Relaxed structures: P-6m2 MoC(10-10) on P4mm BaTiO3(100)

2 cells of MoC(10-10) on 1 of BaTiO3(100), with [1-21-3] along [010]; the film is strained by +0.7% and −2.8% in the plane and +0.6% along its normal. The learned potential PET-MAD placed the film on the substrate, for up to three pairs of terminations. DFT then relaxed up to 6 Å on each side of the interface, with the rest of the substrate held and the rest of the film rigid, and the same atoms of each slab alone.

The interface (5 Ba, 10 C, 10 Mo, 15 O and 5 Ti atoms), relaxed in r2SCAN+rVV10:
45
Lattice="3.9762 0 0 0 4.0379 0 0 0 44.8" pbc="T T F"
O 1.981 1.968 7.119
Ba 0.01 0.02 7.165
O 3.968 1.98 9.03
Ti 2.004 2.074 9.012
O 1.986 3.969 9.022
Ba 0.004 0.014 11.07
O 1.986 1.972 11.059
O 0 1.974 13.03
Ti 1.988 2.087 13.03
O 1.988 3.953 13.03
Ba 0 0.013 15.018
O 1.988 1.974 15.018
O 0 1.974 17.006
Ti 1.988 2.087 17.006
O 1.988 3.953 17.006
Ba 0 0.013 18.994
O 1.988 1.974 18.994
O 0.033 1.978 20.988
Ti 1.931 2.097 20.977
O 1.997 3.949 20.984
Ba 3.947 0.026 23.008
O 2.011 1.959 22.957
Ti 1.899 2.131 24.916
O 0.032 1.97 25.034
O 1.993 3.95 24.976
C 2.044 1.905 26.99
C 0.056 3.926 27.123
Mo 0.056 1.903 27.535
Mo 2.043 3.919 27.654
C 3.028 0.891 29.333
C 1.058 2.92 29.335
Mo 1.049 0.898 30.167
Mo 3.035 2.912 30.166
C 2.043 1.904 31.845
C 0.055 3.923 31.845
Mo 0.053 1.908 32.698
Mo 2.041 3.927 32.698
C 3.034 0.894 34.378
C 1.046 2.913 34.378
Mo 1.048 0.898 35.232
Mo 3.036 2.917 35.232
C 2.043 1.903 36.952
C 0.055 3.922 36.952
Mo 0.058 1.906 37.677
Mo 2.046 3.925 37.677

The strained slab of P-6m2 MoC(10-10) alone (10 C and 10 Mo atoms), relaxed in r2SCAN+rVV10:
20
Lattice="3.9762 0 0 0 4.0379 0 0 0 24" pbc="T T F"
C 2.075 1.894 6.628
C 0.087 3.913 6.628
Mo 0.087 1.894 7.232
Mo 2.075 3.913 7.232
C 3.068 0.883 8.955
C 1.08 2.902 8.955
Mo 1.081 0.884 9.783
Mo 3.069 2.903 9.783
C 2.075 1.892 11.463
C 0.087 3.911 11.463
Mo 0.086 1.896 12.316
Mo 2.074 3.915 12.316
C 3.067 0.882 13.997
C 1.079 2.901 13.997
Mo 1.081 0.886 14.85
Mo 3.069 2.905 14.85
C 2.076 1.891 16.571
C 0.088 3.91 16.571
Mo 0.09 1.894 17.295
Mo 2.079 3.913 17.295

The interface (5 Ba, 10 C, 10 Mo, 15 O and 5 Ti atoms), relaxed in r2SCAN+rVV10:
45
Lattice="3.9762 0 0 0 4.0379 0 0 0 44.8" pbc="T T F"
O 0.096 1.929 6.682
O 2.035 3.887 6.704
Ti 1.912 2.096 6.815
Ba 3.957 0.009 8.615
O 2.011 1.966 8.695
O 0.048 1.962 10.682
Ti 1.919 2.101 10.7
O 2.007 3.935 10.685
Ba 0 0.013 12.668
O 1.988 1.974 12.668
O 0 1.974 14.656
Ti 1.988 2.087 14.656
O 1.988 3.953 14.656
Ba 0 0.013 16.644
O 1.988 1.974 16.644
O 0 1.974 18.632
Ti 1.988 2.087 18.632
O 1.988 3.953 18.632
Ba 3.976 0.007 20.617
O 1.989 1.973 20.573
O 0.003 1.986 22.616
O 1.989 3.976 22.628
Ti 1.984 2.069 22.677
O 1.99 1.978 24.524
Ba 3.974 0.014 24.569
C 0.022 1.991 27.465
C 2.01 4.009 27.463
Mo 2.011 1.991 28.09
Mo 0.023 4.01 28.122
C 1.02 0.984 29.822
C 3.001 2.997 29.822
Mo 3.005 0.981 30.657
Mo 1.017 3 30.657
C 0.023 1.989 32.337
C 2.011 4.008 32.337
Mo 2.01 1.993 33.191
Mo 0.022 4.011 33.191
C 1.014 0.979 34.871
C 3.003 2.998 34.871
Mo 3.005 0.983 35.725
Mo 1.017 3.002 35.725
C 0.024 1.988 37.445
C 2.012 4.007 37.445
Mo 2.014 1.991 38.17
Mo 0.026 4.01 38.17
